Relaxed surfaces of BeSiAs2 (I-42d)

Miller indices refer to the conventional cell with roughly a = 5.3 Å, c = 10.6 Å. A slab's termination, or an adsorbate's site, needn't be the most stable one. Unless it was free, the lattice is the bulk crystal's, which may come from another functional.

A (001) slab (24 As, 12 Be and 12 Si atoms), relaxed in r2SCAN+rVV10:
48
Lattice="5.32 0 0 0 10.64 0 0 0 29.8125" pbc="T T F"
As 3.485 1.672 6.884
As 1.749 3.515 6.866
Si 5.284 2.601 8.175
Si 0.684 8.641 8.421
Be 2.827 0.257 8.458
Be 2.383 4.877 8.468
As 1.356 6.623 9.456
As 3.965 9.279 9.538
As 1.303 1.298 9.642
As 3.987 3.978 9.608
Be 2.664 7.964 10.846
Be 2.632 2.663 10.896
Si 5.305 5.366 10.93
Si 5.255 10.634 10.99
As 1.312 3.915 12.237
As 3.954 6.766 12.246
As 1.318 9.192 12.237
As 3.922 1.431 12.276
Be 5.287 2.667 13.567
Si 2.638 5.322 13.576
Be 5.302 7.983 13.577
Si 2.615 10.632 13.593
As 1.182 1.33 14.906
As 4.062 3.992 14.905
As 1.21 6.65 14.906
As 4.062 9.308 14.907
Si 2.615 2.668 16.22
Be 5.302 5.317 16.236
Si 2.638 7.978 16.236
Be 5.287 10.633 16.246
As 3.922 1.229 17.536
As 1.318 4.108 17.576
As 3.954 6.534 17.566
As 1.312 9.385 17.575
Si 5.255 2.666 18.823
Si 5.305 7.934 18.882
Be 2.632 10.637 18.917
Be 2.664 5.336 18.967
As 1.303 1.362 20.17
As 3.987 9.322 20.204
As 3.965 4.021 20.274
As 1.356 6.677 20.356
Be 2.383 8.423 21.344
Be 2.827 2.403 21.354
Si 0.684 4.659 21.391
Si 5.284 0.059 21.638
As 3.485 0.988 22.928
As 1.749 9.785 22.947

A (110) slab (20 As, 10 Be and 10 Si atoms), relaxed in r2SCAN+rVV10 with the first 16 atoms held:
40
Lattice="6.5082 0 0 -2.1594 6.1395 0 0 0 30.9387" pbc="T T F"
Be 0 0 12.648
Si 2.174 3.07 12.648
As 2.216 5.425 12.583
As -0.034 2.249 12.713
Si 3.254 0 14.529
Be -1.08 3.07 14.529
As -1.114 5.319 14.464
As 3.296 2.356 14.594
As 0.041 2.356 16.345
Si 0 0 16.41
Be 2.174 3.07 16.41
As 2.14 5.319 16.475
As 3.22 2.249 18.225
Be 3.254 0 18.291
Si -1.08 3.07 18.291
As -1.038 5.425 18.356
As 3.179 2.446 6.744
As -1.189 5.428 6.845
Si 2.992 0.316 7.422
Be 5.12 3.248 7.422
As 0.049 2.365 8.828
Be 2.204 3.012 8.796
Si 6.499 0.008 8.857
As 2.15 5.278 8.927
As 3.222 2.256 10.686
Si -1.076 3.084 10.778
As -1.055 5.441 10.829
Be 1.082 6.135 10.775
As 2.199 5.441 20.11
Si 2.178 3.084 20.16
Be 4.337 6.135 20.163
As -0.032 2.256 20.252
As -1.104 5.278 22.012
Si 3.245 0.008 22.082
As 3.303 2.365 22.111
Be -1.05 3.012 22.143
Si 6.246 0.316 23.516
Be 1.866 3.248 23.516
As 2.065 5.428 24.093
As -0.075 2.446 24.195
